Relaxed structures: P63/mmc Pm(0001) on P63/mmc Mg(0001)

3 cells of Pm(0001) on 4 of Mg(0001), with [01-10] along [11-20]; the film is strained by −0.9% and −0.9% in the plane and +1.1% along its normal. The learned potential PET-MAD placed the film on the substrate, for up to three pairs of terminations. DFT then relaxed up to 6 Å on each side of the interface, with the rest of the substrate held and the rest of the film rigid, and the same atoms of each slab alone.

The interface (Mg20Pm12), relaxed in r2SCAN+rVV10:
32
Lattice="6.2835 0 0 -3.1418 5.4417 0 0 0 35.84" pbc="T T F"
Mg 1.571 0.907 6.843
Mg 4.713 0.907 6.843
Mg 0 3.628 6.843
Mg 3.142 3.628 6.843
Mg 0.001 1.813 9.459
Mg 3.143 1.813 9.459
Mg -1.57 4.534 9.459
Mg 1.572 4.534 9.459
Mg 1.571 0.907 12.056
Mg 4.713 0.907 12.056
Mg 0 3.628 12.056
Mg 3.142 3.628 12.056
Mg 3.12 1.821 14.636
Mg -0.048 1.822 14.686
Mg 1.567 4.507 14.656
Mg -1.552 4.571 14.671
Mg 4.6 0.787 17.218
Mg 3.274 3.634 17.2
Mg 1.473 1.006 17.293
Mg -0.001 3.604 17.381
Pm -0.919 1.689 20.242
Pm 2.145 3.473 20.229
Pm -0.947 5.269 20.264
Pm 3.229 1.67 23.124
Pm 0.092 3.478 23.122
Pm 3.218 5.285 23.118
Pm 1.075 1.704 26.125
Pm 4.217 3.517 26.125
Pm 1.075 5.331 26.125
Pm 3.163 1.704 29.015
Pm 0.022 3.518 29.015
Pm 3.163 5.332 29.015

The strained slab of P63/mmc Pm(0001) alone (Pm12), relaxed in r2SCAN+rVV10:
12
Lattice="6.2835 0 0 -3.1418 5.4417 0 0 0 22.4" pbc="T T F"
Pm -1.113 5.276 6.849
Pm 5.169 1.654 6.87
Pm 2.021 3.467 6.871
Pm 3.092 1.681 9.686
Pm -0.053 3.486 9.663
Pm 3.085 5.294 9.658
Pm 0.991 1.705 12.709
Pm 4.133 3.519 12.709
Pm 0.991 5.333 12.709
Pm 3.079 1.706 15.599
Pm -0.062 3.52 15.599
Pm 3.08 5.334 15.599
